Relaxed surfaces of MoS2 (R3m)

Miller indices refer to the conventional cell with roughly a = 3.2 Å, c = 18.6 Å. A slab's termination, or an adsorbate's site, needn't be the most stable one. Unless it was free, the lattice is the bulk crystal's, which may come from another functional.

A (0001) slab (2 Mo and 4 S atoms), relaxed in r2SCAN+D4 with the first 2 atoms held:
6
Lattice="3.176 0 0 -1.588 2.7505 0 0 0 23.9073" pbc="T T F"
S 0 0 10.394
S 0 1.834 13.513
S 0 0 7.288
Mo 0 1.834 8.841
Mo 1.588 0.917 15.066
S 0 1.834 16.62

A (11-20) slab (10 Mo and 20 S atoms), relaxed in r2SCAN+D4:
30
Lattice="5.5011 0 0 1.8337 6.2229 0 0 0 28.8722" pbc="T T F"
S 3.705 1.554 7.211
S 5.556 4.678 7.212
Mo 5.366 0.01 7.484
Mo 2.702 0 8.796
S 0.944 1.586 8.9
S 2.777 4.646 8.889
S 3.663 1.52 10.434
S 5.498 4.7 10.43
Mo 1.867 6.221 10.467
S 0.921 1.55 12.065
S 2.755 4.666 12.06
Mo 4.585 6.219 12.055
S 3.668 1.548 13.637
S 5.502 4.665 13.636
Mo 1.835 6.217 13.645
S 0.918 1.548 15.235
S 2.752 4.665 15.236
Mo 4.585 6.217 15.227
S 3.671 1.55 16.807
S 5.506 4.666 16.812
Mo 1.835 6.219 16.817
S 0.912 1.52 18.438
S 2.748 4.7 18.442
Mo 4.617 6.221 18.406
S 3.695 1.586 19.972
S 5.528 4.646 19.984
Mo 5.453 0 20.077
Mo 2.616 0.01 21.389
S 0.954 1.554 21.661
S 2.805 4.678 21.66

A (0 1 -1 11) slab (10 Mo and 20 S atoms), relaxed in r2SCAN+D4 with the first 12 atoms held:
30
Lattice="3.176 0 0 1.588 11.8506 0 0 0 28.7766" pbc="T T F"
S 3.176 7.281 11.623
Mo 3.176 9.656 11.981
S 1.588 11.252 12.821
S 1.588 4.94 13.067
Mo 1.588 7.315 13.425
S 3.176 8.911 14.265
S 3.176 2.599 14.512
Mo 3.176 4.975 14.869
S 1.588 6.57 15.709
S 1.588 0.258 15.956
Mo 1.588 2.634 16.314
S 3.176 4.229 17.154
S 3.176 2.552 7.273
S 1.588 6.449 7.673
Mo 3.176 4.782 7.895
S 1.588 0.134 8.727
Mo 1.588 2.499 9.121
S 3.176 4.129 10.049
S 1.588 9.621 10.176
Mo 3.176 0.147 10.537
S 1.588 1.727 11.398
S 1.588 9.773 17.361
Mo 3.176 0.288 17.757
S 1.588 1.885 18.602
S 3.176 7.347 18.727
Mo 3.176 9.786 19.155
S 1.588 11.359 20.034
Mo 1.588 7.414 20.505
S 1.588 5.545 21.482
S 3.176 8.919 21.482

A (1 0 -1 10) slab (10 Mo and 20 S atoms), relaxed in r2SCAN+D4 with the first 12 atoms held:
30
Lattice="3.176 0 0 0 11.0808 0 0 0 29.506" pbc="T T F"
S 1.588 0.113 11.924
Mo 1.588 8.805 12.179
S 0 7.175 12.948
S 0 2.389 13.469
Mo 0 0 13.724
S 1.588 9.45 14.493
S 1.588 4.665 15.013
Mo 1.588 2.275 15.268
S 0 0.645 16.037
S 0 6.94 16.558
Mo 0 4.551 16.813
S 1.588 2.921 17.582
S 0 4.23 7.287
S 1.588 0.319 7.565
Mo 0 1.98 7.837
S 1.588 6.603 8.827
Mo 1.588 4.223 9.135
S 0 2.563 10.009
S 0 8.915 10.375
Mo 0 6.524 10.636
S 1.588 4.913 11.437
S 1.588 9.21 18.077
Mo 1.588 6.827 18.358
S 0 5.194 19.132
S 0 0.483 19.563
Mo 0 9.107 19.87
S 1.588 7.494 20.67
Mo 1.588 0.327 21.337
S 0 9.856 22.236
S 1.588 2.138 22.418
